Relaxed surfaces of HfB2 (P6/mmm)

Miller indices refer to the conventional cell with roughly a = 3.1 Å, c = 3.5 Å. A slab's termination, or an adsorbate's site, needn't be the most stable one. Unless it was free, the lattice is the bulk crystal's, which may come from another functional.

A (0001) slab (6 B and 3 Hf atoms), relaxed in r2SCAN with the first 5 atoms held:
9
Lattice="3.1365 0 0 -1.5682 2.7163 0 0 0 23.6983" pbc="T T F"
B 1.568 0.905 6.334
B 0 1.811 6.334
Hf 0 0 7.944
B 1.568 0.905 9.729
B 0 1.811 9.729
Hf 0 0 11.478
B 1.568 0.905 13.22
B 0 1.811 13.22
Hf 0 0 14.895

A (0001) slab with Cl added as an adsorbate (24 B, 1 Cl and 12 Hf atoms), relaxed in r2SCAN with the first 20 atoms held:
37
Lattice="6.2729 0 0 -3.1365 5.4325 0 0 0 23.6983" pbc="T T F"
B 1.568 0.905 6.334
B 4.705 0.905 6.334
B 0 1.811 6.334
B 3.136 1.811 6.334
B 0 3.622 6.334
B 3.136 3.622 6.334
B -1.568 4.527 6.334
B 1.568 4.527 6.334
Hf 0 0 7.944
Hf 3.136 0 7.944
Hf -1.568 2.716 7.944
Hf 1.568 2.716 7.944
B 1.568 0.905 9.729
B 4.705 0.905 9.729
B 0 1.811 9.729
B 3.136 1.811 9.729
B 0 3.622 9.729
B 3.136 3.622 9.729
B -1.568 4.527 9.729
B 1.568 4.527 9.729
Hf 0 0.004 11.483
Hf 3.136 0 11.475
Hf -1.565 2.714 11.483
Hf 1.565 2.714 11.483
B 1.565 0.907 13.231
B 4.707 0.907 13.231
B 0 1.811 13.235
B 3.136 1.814 13.206
B 0 3.618 13.231
B 3.136 3.622 13.212
B -1.571 4.526 13.206
B 1.571 4.526 13.206
Hf 3.136 0 14.851
Hf 1.604 2.737 14.908
Hf 4.669 2.737 14.908
Hf 3.136 5.392 14.908
Cl 0 1.811 16.763

A (0001) slab with Cl added as an adsorbate (24 B, 1 Cl and 12 Hf atoms), relaxed in r2SCAN with the first 20 atoms held:
37
Lattice="6.2729 0 0 -3.1365 5.4325 0 0 0 23.6983" pbc="T T F"
B 1.568 0.905 6.334
B 4.705 0.905 6.334
B 0 1.811 6.334
B 3.136 1.811 6.334
B 0 3.622 6.334
B 3.136 3.622 6.334
B -1.568 4.527 6.334
B 1.568 4.527 6.334
Hf 0 0 7.944
Hf 3.136 0 7.944
Hf -1.568 2.716 7.944
Hf 1.568 2.716 7.944
B 1.568 0.905 9.729
B 4.705 0.905 9.729
B 0 1.811 9.729
B 3.136 1.811 9.729
B 0 3.622 9.729
B 3.136 3.622 9.729
B -1.568 4.527 9.729
B 1.568 4.527 9.729
Hf -1.565 2.718 11.479
Hf 1.567 2.719 11.485
Hf 0.002 5.43 11.485
Hf 3.134 5.431 11.479
B 1.567 0.905 13.204
B 4.707 0.906 13.218
B -0.002 1.811 13.218
B 3.138 1.812 13.204
B 0.001 3.622 13.245
B 3.138 3.623 13.218
B -1.57 4.525 13.218
B 1.568 4.527 13.245
Hf 0.036 0.021 14.881
Hf 3.107 0.05 14.91
Hf 1.597 2.666 14.91
Hf 4.669 2.696 14.881
Cl 0.784 4.074 16.839
